Relaxed structures from a DFT study of randomly placed Si vacancies in NiSi (Pnma); 3.1 per 100 lattice sites, or 6% of the Si sites

They can include metastable forms, forms that only their symmetry keeps from distorting, and reference structures, such as a clean host or a free molecule. Many lattices were held, and may come from another functional. Learned potentials proposed many of the starting structures, and made any amorphous part.

A periodic cell (96 Ni and 90 Si atoms), relaxed in PBEsol with the lattice free:
186
Lattice="0.0048 6.2357 -11.4248 -10.436 -6.2235 -5.7009 -10.4473 6.2305 5.7135" pbc="T T T"
Ni -10.428 -0.782 -15.36
Si -12.056 0.772 -14.676
Si -8.657 2.246 -13.924
Si -14.014 2.315 -13.854
Ni -10.336 0.747 -13.198
Ni -15.633 3.887 -13.19
Ni -10.343 3.887 -13.205
Ni -5.197 3.926 -13.205
Ni -7.829 0.739 -12.485
Ni -12.999 0.802 -12.476
Ni -13.033 3.89 -12.49
Ni -7.785 3.894 -12.545
Si -6.182 2.302 -11.929
Si -11.372 5.465 -11.872
Si -11.377 -0.735 -11.808
Si -11.362 2.359 -11.829
Si -16.641 5.451 -11.808
Si -6.21 5.48 -11.81
Si -14.748 0.799 -11.005
Si -9.486 0.846 -10.984
Si -9.403 3.887 -10.979
Si -4.285 3.902 -11.019
Si -9.483 -2.275 -10.939
Si -14.755 3.943 -10.948
Ni -7.802 2.311 -10.403
Ni -13.107 2.377 -10.35
Ni -18.38 5.421 -10.432
Ni -13.048 5.446 -10.359
Ni -2.612 5.436 -10.355
Ni -13.096 -0.714 -10.323
Ni -7.869 -0.663 -10.307
Ni -7.894 5.517 -10.321
Ni -5.254 2.331 -9.669
Ni -15.736 2.357 -9.655
Ni -15.848 5.418 -9.651
Ni -5.305 5.405 -9.659
Ni -10.478 -3.879 -9.638
Ni -10.49 -0.698 -9.612
Ni -10.437 2.382 -9.636
Ni -10.423 5.442 -9.642
Si -12.103 -2.304 -8.985
Si -12.1 0.876 -8.95
Si -12.057 3.904 -8.954
Si -6.968 3.867 -8.991
Si -1.641 3.912 -8.956
Si -12.07 6.991 -8.981
Si -6.951 0.905 -8.889
Si -18.947 5.459 -8.297
Si -14.067 5.446 -8.223
Si -3.598 5.498 -8.172
Si -8.677 8.432 -8.224
Si -14.038 8.532 -8.173
Si -14.026 -0.749 -8.137
Si -8.779 -0.673 -8.122
Si -3.57 2.328 -8.13
Si -14.07 2.418 -8.148
Si -8.662 5.474 -8.142
Ni -10.404 -2.284 -7.475
Ni -5.162 0.716 -7.488
Ni -15.667 0.801 -7.488
Ni -10.407 0.82 -7.459
Ni -10.34 3.936 -7.466
Ni -5.196 3.93 -7.508
Ni -15.71 3.955 -7.49
Ni -15.668 6.97 -7.518
Ni -10.372 6.99 -7.458
Ni -5.246 7.009 -7.492
Ni -10.393 10.053 -7.506
Ni -13.007 -2.313 -6.777
Ni -7.791 -2.284 -6.812
Ni -13.052 0.842 -6.782
Ni -7.744 3.832 -6.813
Ni -13.024 3.946 -6.78
Ni -2.57 3.936 -6.786
Ni -12.988 6.957 -6.792
Ni -7.793 10.041 -6.823
Ni -13.021 10.104 -6.798
Ni -7.693 0.742 -6.748
Ni -18.286 3.988 -6.708
Ni -7.835 7.032 -6.712
Si -6.115 2.319 -6.171
Si -16.679 2.398 -6.171
Si -6.238 5.464 -6.159
Si -11.378 11.66 -6.164
Si -11.369 -3.882 -6.127
Si -11.389 -0.717 -6.115
Si -11.384 2.385 -6.133
Si -11.345 5.429 -6.093
Si -16.647 5.494 -6.135
Si -11.387 8.536 -6.11
Si -6.189 8.55 -6.107
Si -6.09 -0.863 -6.038
Si -9.445 -5.453 -5.299
Si -14.69 -2.334 -5.267
Si -9.453 -2.29 -5.261
Si -4.256 0.704 -5.267
Si -14.76 0.797 -5.3
Si -9.453 0.856 -5.33
Si -9.432 3.823 -5.312
Si -14.761 3.929 -5.319
Si -4.269 3.91 -5.3
Si -14.71 7.021 -5.342
Si -9.488 10.113 -5.332
Si -9.448 7.007 -5.193
Ni -7.884 -3.89 -4.671
Ni -7.791 2.314 -4.712
Ni -13.051 -3.896 -4.617
Ni -13.085 -0.724 -4.611
Ni -7.86 -0.715 -4.599
Ni -18.337 2.311 -4.616
Ni -2.627 2.325 -4.645
Ni -13.132 2.374 -4.631
Ni -13.077 5.417 -4.61
Ni -7.857 5.401 -4.584
Ni -13.088 8.57 -4.621
Ni -7.885 8.662 -4.599
Ni -15.737 2.356 -3.96
Ni -15.725 5.524 -3.955
Ni -10.447 -3.902 -3.928
Ni -15.717 -0.786 -3.932
Ni -10.457 -0.693 -3.924
Ni -5.341 -0.734 -3.879
Ni -10.444 2.338 -3.927
Ni -5.233 2.334 -3.949
Ni -10.442 5.376 -3.907
Ni -5.302 5.424 -3.936
Ni -10.451 8.61 -3.896
Si -6.9 -2.354 -3.303
Si -12.068 -2.311 -3.262
Si -1.639 0.741 -3.295
Si -17.371 3.944 -3.318
Si -12.067 6.995 -3.268
Si -6.926 7.058 -3.297
Si -17.333 0.787 -3.246
Si -12.103 0.854 -3.229
Si -6.944 0.889 -3.195
Si -12.077 3.842 -3.202
Si -6.965 3.767 -3.222
Si -3.57 -0.803 -2.488
Si -14.018 -0.767 -2.42
Si -8.756 -0.696 -2.404
Si -3.543 2.326 -2.443
Si -19.228 2.375 -2.423
Si -14.076 2.377 -2.402
Si -14.01 5.405 -2.436
Si -8.745 5.367 -2.391
Si -8.686 8.685 -2.433
Ni -15.65 0.786 -1.752
Ni -10.398 0.809 -1.755
Ni -5.165 0.787 -1.751
Ni -10.345 3.834 -1.757
Ni -15.702 3.94 -1.846
Ni -5.189 3.864 -1.776
Ni -10.366 7.006 -1.769
Ni -10.353 10.217 -1.763
Ni -18.192 0.849 -1.078
Ni -7.746 0.841 -1.053
Ni -2.583 0.755 -1.075
Ni -7.733 3.809 -1.071
Ni -13.006 6.97 -1.075
Ni -7.82 7.008 -1.074
Ni -13.099 0.799 -1.043
Ni -13.086 3.883 -1.043
Si -11.377 8.592 -0.452
Si -11.431 2.346 -0.426
Si -6.145 2.312 -0.352
Si -11.393 5.375 -0.435
Si -6.213 5.429 -0.436
Si -16.522 2.448 -0.34
Si -9.492 0.786 0.376
Si -9.443 3.831 0.385
Si -9.521 6.975 0.425
Si -4.277 0.748 0.485
Si -14.797 0.787 0.542
Ni -13.1 2.272 1.099
Ni -7.89 2.276 1.068
Ni -13.075 5.44 1.089
Ni -7.873 5.447 1.11
Ni -10.458 2.323 1.791
Ni -5.246 2.346 1.773
Ni -15.729 2.408 1.796
Ni -10.444 5.377 1.784
Si -12.13 3.846 2.399
Si -6.896 3.815 2.419
Si -8.761 5.425 3.318
Ni -10.403 7.005 3.925

A periodic cell (96 Ni and 90 Si atoms), relaxed in PBEsol with the lattice free:
186
Lattice="0.0017 0.0138 -11.3438 -10.3841 -9.4464 0.0141 -10.3992 9.4624 -0.011" pbc="T T T"
Si -14.743 0.641 -11.035
Si -19.72 0.719 -11.016
Si -9.462 7.205 -10.969
Si -9.458 -5.525 -10.881
Si -14.625 -5.405 -10.889
Si -9.436 -2.367 -10.932
Si -4.274 -2.369 -10.891
Si -14.695 -2.194 -10.92
Si -9.433 0.777 -10.879
Si -4.293 0.836 -10.894
Si -14.687 3.856 -10.946
Si -9.433 4.009 -10.886
Ni -13.02 -3.804 -10.366
Ni -7.827 -3.963 -10.26
Ni -12.973 -0.771 -10.349
Ni -7.821 -0.804 -10.263
Ni -2.676 -0.744 -10.259
Ni -13.04 2.289 -10.296
Ni -7.836 2.416 -10.265
Ni -2.65 2.391 -10.289
Ni -13.049 5.51 -10.289
Ni -7.838 5.666 -10.267
Ni -7.815 -7.093 -10.239
Ni -18.165 -0.835 -10.244
Ni -10.422 -7.167 -9.614
Ni -5.231 -3.989 -9.573
Ni -10.495 -3.856 -9.606
Ni -15.549 -3.848 -9.582
Ni -10.456 -0.845 -9.57
Ni -5.245 -0.78 -9.559
Ni -15.624 2.275 -9.623
Ni -10.436 2.357 -9.569
Ni -5.25 2.451 -9.574
Ni -10.453 5.594 -9.589
Ni -10.5 8.738 -9.581
Ni -15.417 -0.713 -9.392
Si -12.051 3.922 -8.974
Si -6.828 4.075 -8.956
Si -6.838 -5.557 -8.893
Si -12.18 -5.357 -8.945
Si -6.855 -2.396 -8.918
Si -17.086 -2.265 -8.876
Si -17.202 0.73 -8.942
Si -12.128 0.676 -8.879
Si -6.862 0.818 -8.945
Si -1.706 0.841 -8.902
Si -12.085 7.131 -8.941
Si -12.345 -2.314 -8.803
Si -8.76 -7.073 -8.065
Si -8.798 -3.984 -8.09
Si -19.13 -0.757 -8.119
Si -8.754 -0.823 -8.058
Si -13.906 2.283 -8.109
Si -8.736 2.416 -8.078
Si -3.551 2.481 -8.066
Si -13.933 5.495 -8.091
Si -8.741 5.601 -8.109
Si -3.566 -0.753 -8.034
Ni -10.428 -5.525 -7.556
Ni -15.51 3.873 -7.453
Ni -10.372 -8.64 -7.415
Ni -15.363 -2.391 -7.42
Ni -10.387 -2.4 -7.449
Ni -5.161 -2.403 -7.43
Ni -10.35 0.783 -7.447
Ni -5.175 0.846 -7.443
Ni -15.558 0.903 -7.388
Ni -10.361 3.996 -7.444
Ni -5.156 4.021 -7.429
Ni -10.385 7.155 -7.429
Ni -18.162 0.814 -6.77
Ni -7.756 0.82 -6.75
Ni -12.927 3.937 -6.758
Ni -7.768 4.024 -6.752
Ni -12.916 -5.455 -6.713
Ni -7.824 -5.507 -6.727
Ni -7.766 -2.433 -6.735
Ni -18.165 -2.31 -6.746
Ni -12.909 0.803 -6.697
Ni -2.558 0.869 -6.726
Ni -12.972 7.099 -6.74
Ni -12.805 -2.498 -6.642
Si -16.456 -0.787 -6.17
Si -6.156 -4.026 -6.093
Si -16.504 -3.824 -6.122
Si -11.346 -0.815 -6.128
Si -6.157 -0.789 -6.141
Si -11.321 2.38 -6.105
Si -6.149 2.448 -6.124
Si -11.32 5.564 -6.075
Si -11.24 -6.965 -6.017
Si -11.218 -4.066 -6.036
Si -0.961 -0.744 -6.049
Si -16.591 2.388 -6.049
Si -14.553 -2.358 -5.295
Si -4.278 0.833 -5.257
Si -14.626 3.915 -5.256
Si -14.658 -5.419 -5.245
Si -9.459 -2.449 -5.225
Si -4.288 -2.393 -5.235
Si -19.85 0.836 -5.236
Si -14.661 0.799 -5.231
Si -9.437 0.803 -5.249
Si -9.422 4.036 -5.223
Si -9.387 7.236 -5.199
Ni -18.156 -0.618 -4.67
Ni -12.987 -3.992 -4.558
Ni -7.834 -3.96 -4.58
Ni -7.832 -0.814 -4.614
Ni -2.7 -0.771 -4.611
Ni -12.981 -0.741 -4.605
Ni -18.233 2.254 -4.577
Ni -13.001 2.386 -4.583
Ni -7.83 2.428 -4.604
Ni -2.655 2.39 -4.6
Ni -13.031 5.531 -4.594
Ni -7.808 5.656 -4.582
Ni -15.581 -0.845 -3.967
Ni -10.404 -7.085 -3.852
Ni -10.438 -4.015 -3.876
Ni -5.234 -3.998 -3.893
Ni -15.664 -3.786 -3.887
Ni -10.397 -0.788 -3.92
Ni -5.265 -0.774 -3.924
Ni -15.63 2.394 -3.923
Ni -10.396 2.41 -3.907
Ni -5.269 2.405 -3.914
Ni -10.406 5.607 -3.886
Ni -10.434 8.713 -3.899
Si -6.915 -5.614 -3.299
Si -12.006 -2.373 -3.293
Si -6.846 -2.404 -3.284
Si -12 0.82 -3.256
Si -6.873 0.807 -3.287
Si -1.641 0.803 -3.263
Si -6.852 4.052 -3.277
Si -12.056 7.154 -3.257
Si -12.013 -5.549 -3.21
Si -12.032 3.965 -3.241
Si -17.354 -1.974 -3.106
Si -13.9 -0.754 -2.465
Si -8.587 -7.338 -2.408
Si -8.724 -4.014 -2.434
Si -13.98 -3.881 -2.389
Si -8.711 -0.8 -2.41
Si -3.579 -0.774 -2.419
Si -14.012 2.288 -2.396
Si -8.704 2.429 -2.395
Si -3.573 2.381 -2.422
Si -13.954 5.49 -2.392
Si -8.687 5.689 -2.374
Ni -10.313 -2.367 -1.786
Ni -5.174 -2.381 -1.759
Ni -15.583 0.625 -1.814
Ni -10.299 0.813 -1.768
Ni -5.196 0.809 -1.759
Ni -15.601 3.879 -1.776
Ni -10.323 3.999 -1.756
Ni -5.184 3.991 -1.756
Ni -10.378 7.135 -1.76
Ni -10.349 -8.681 -1.747
Ni -10.29 -5.604 -1.748
Ni -15.531 -2.2 -1.743
Ni -18.105 0.422 -1.225
Ni -7.75 -5.554 -1.052
Ni -12.961 -5.518 -1.068
Ni -7.74 -2.413 -1.078
Ni -12.941 -2.324 -1.115
Ni -2.606 -2.341 -1.057
Ni -12.908 0.805 -1.083
Ni -7.753 0.804 -1.069
Ni -2.615 0.793 -1.067
Ni -12.964 3.897 -1.068
Ni -7.747 4.031 -1.061
Ni -18.092 -2.23 -1.018
Si -16.671 2.127 -0.559
Si -11.326 -3.95 -0.474
Si -11.299 -0.788 -0.453
Si -11.324 -7.138 -0.42
Si -6.131 -4.002 -0.42
Si -16.517 -3.772 -0.421
Si -6.147 -0.796 -0.424
Si -0.967 -0.76 -0.442
Si -11.304 2.377 -0.417
Si -6.151 2.421 -0.42
Si -11.357 5.56 -0.446

A periodic cell (96 Ni and 90 Si atoms), relaxed in PBEsol with the lattice free:
186
Lattice="5.2459 0.0007 -11.4433 10.4709 6.1952 5.7115 5.2357 -12.3879 -0.0035" pbc="T T T"
Si 6.237 -2.275 -11.023
Ni 7.816 -7.021 -10.359
Ni 7.849 -3.879 -10.363
Ni 7.874 -0.692 -10.381
Ni 10.443 -3.871 -9.674
Ni 5.21 -0.756 -9.661
Ni 10.327 -10.116 -9.606
Ni 10.38 -7.068 -9.644
Si 14.097 -8.573 -9.046
Si 8.823 -5.469 -9.003
Si 8.836 -2.282 -9.024
Si 8.882 0.879 -9.011
Si 8.766 -8.562 -8.932
Si 12.108 -10.046 -8.251
Si 12.143 -7.037 -8.245
Si 6.91 -3.869 -8.169
Si 12.127 -3.903 -8.185
Si 6.936 -0.719 -8.179
Si 6.835 -7.032 -8.144
Si 12.167 -0.692 -8.145
Ni 10.515 -8.522 -7.492
Ni 15.778 -8.497 -7.509
Ni 10.498 -5.491 -7.487
Ni 15.759 -5.465 -7.55
Ni 5.292 -2.267 -7.484
Ni 10.533 -2.317 -7.514
Ni 10.555 0.819 -7.491
Ni 5.271 0.779 -7.45
Ni 13.105 -5.463 -6.859
Ni 7.814 -8.555 -6.793
Ni 13.133 -8.556 -6.843
Ni 7.856 -5.465 -6.812
Ni 7.911 -2.317 -6.83
Ni 13.122 -2.348 -6.821
Ni 7.899 0.859 -6.828
Ni 13.166 0.854 -6.787
Ni 13.187 3.806 -6.821
Si 14.775 -6.994 -6.164
Si 9.51 -3.895 -6.154
Si 14.75 -3.932 -6.168
Si 14.721 -0.753 -6.155
Si 9.557 -0.731 -6.192
Si 9.573 2.36 -6.153
Si 14.767 5.43 -6.196
Si 9.491 -10.036 -6.088
Si 9.456 -7.037 -6.087
Si 14.793 2.338 -6.115
Si 4.301 -0.743 -6.049
Si 16.704 -5.473 -5.353
Si 11.463 -8.496 -5.299
Si 6.164 -5.474 -5.284
Si 11.393 -5.484 -5.314
Si 11.44 -2.362 -5.298
Si 16.636 -2.373 -5.298
Si 6.248 -2.266 -5.275
Si 6.243 0.788 -5.259
Si 11.447 0.843 -5.31
Si 16.682 0.777 -5.297
Si 11.478 3.903 -5.336
Ni 13.077 -6.944 -4.75
Ni 18.352 -6.947 -4.723
Ni 13.048 -4 -4.664
Ni 7.899 -0.743 -4.729
Ni 7.807 -10.038 -4.597
Ni 7.743 -7.025 -4.636
Ni 7.817 -3.899 -4.641
Ni 18.293 -3.906 -4.644
Ni 13.036 -0.766 -4.648
Ni 2.554 -0.743 -4.621
Ni 7.872 2.359 -4.645
Ni 13.085 2.381 -4.636
Ni 5.143 -7.036 -3.974
Ni 15.716 -6.969 -3.981
Ni 15.644 -3.998 -3.98
Ni 10.441 -0.771 -3.967
Ni 15.643 -0.775 -3.973
Ni 10.497 -10.032 -3.922
Ni 10.464 -6.993 -3.927
Ni 10.403 -3.902 -3.946
Ni 5.229 -3.827 -3.942
Ni 5.267 -0.752 -3.898
Ni 10.423 2.402 -3.934
Ni 15.673 2.399 -3.942
Si 8.83 -8.498 -3.255
Si 13.991 -8.378 -3.259
Si 8.781 -5.499 -3.285
Si 14 -2.394 -3.349
Si 3.605 -2.271 -3.262
Si 8.721 -2.248 -3.261
Si 8.752 0.735 -3.266
Si 3.608 0.804 -3.266
Si 14.036 0.804 -3.292
Si 13.981 -5.587 -3.203
Si 19.188 -5.518 -3.193
Si 13.971 3.999 -3.216
Si 6.881 -9.998 -2.487
Si 6.835 -7.053 -2.482
Si 12.128 -3.986 -2.45
Si 12.127 -0.785 -2.463
Si 17.349 -3.946 -2.436
Si 6.921 -3.841 -2.407
Si 1.651 -0.734 -2.439
Si 6.984 2.363 -2.405
Si 12.161 2.412 -2.431
Ni 5.201 -8.552 -1.862
Ni 15.678 -2.407 -1.896
Ni 10.555 -8.549 -1.782
Ni 5.277 -5.437 -1.755
Ni 10.465 -5.428 -1.778
Ni 15.728 -5.381 -1.774
Ni 10.499 -2.367 -1.813
Ni 5.287 -2.33 -1.755
Ni 10.526 0.814 -1.827
Ni 15.732 0.794 -1.799
Ni 5.29 0.894 -1.762
Ni 10.513 3.878 -1.789
Ni 7.834 -8.515 -1.073
Ni 13.171 -8.384 -1.116
Ni 7.837 -5.511 -1.088
Ni 13.168 -5.443 -1.057
Ni 2.671 -2.293 -1.074
Ni 7.913 -2.252 -1.087
Ni 13.113 -2.342 -1.114
Ni 7.923 0.699 -1.122
Ni 13.174 0.746 -1.105
Ni 2.628 0.84 -1.085
Ni 13.188 3.936 -1.053
Ni 18.398 -5.418 -1.033
Si 9.516 -7.032 -0.454
Si 9.446 -3.894 -0.46
Si 4.325 -0.706 -0.485
Si 9.469 2.348 -0.51
Si 9.503 -9.997 -0.383
Si 4.367 -7.093 -0.369
Si 14.813 -6.942 -0.445
Si 4.301 -3.876 -0.419
Si 14.791 -3.827 -0.398
Si 14.855 -0.894 -0.432
Si 9.539 -0.763 -0.449
Si 14.764 2.354 -0.424
Si 4.365 -9.953 -0.331
Si 11.417 -5.469 0.35
Si 6.165 -11.545 0.427
Si 11.491 -8.513 0.365
Si 16.655 -5.355 0.405
Si 6.206 -2.279 0.388
Si 11.406 -2.315 0.396
Si 6.228 0.833 0.371
Si 11.443 0.804 0.359
Si 11.444 3.88 0.358
Si 6.17 -5.53 0.458
Ni 13.022 -3.88 1.049
Ni 13.064 -0.753 1.037
Ni 7.878 2.332 1.006
Ni 7.779 -10.059 1.059
Ni 7.821 -7.03 1.07
Ni 13.102 -6.958 1.07
Ni 7.789 -3.905 1.074
Ni 7.832 -0.72 1.073
Ni 13.078 2.319 1.092
Ni 10.407 -3.899 1.743
Ni 15.63 -3.818 1.744
Ni 10.48 -7.011 1.77
Ni 15.657 -7.008 1.773
Ni 5.232 -0.711 1.772
Ni 10.403 -0.71 1.758
Ni 10.458 2.329 1.752
Ni 5.318 2.359 1.781
Si 8.802 -5.483 2.4
Si 14.075 -5.393 2.418
Si 8.781 -2.315 2.407
Si 13.996 -2.329 2.402
Si 14.095 0.756 2.432
Si 8.721 0.899 2.494
Si 8.747 3.787 2.469
Si 12.101 -3.867 3.238
Si 12.109 -0.773 3.243
Si 12.188 -7.019 3.283
Si 12.175 2.307 3.277
Ni 15.741 -5.357 3.942
Ni 10.464 -2.318 3.924
Ni 10.505 0.791 3.931
Ni 10.529 3.85 3.923
Ni 13.168 -5.347 4.6
Ni 13.092 -2.33 4.624
Ni 13.16 0.706 4.647
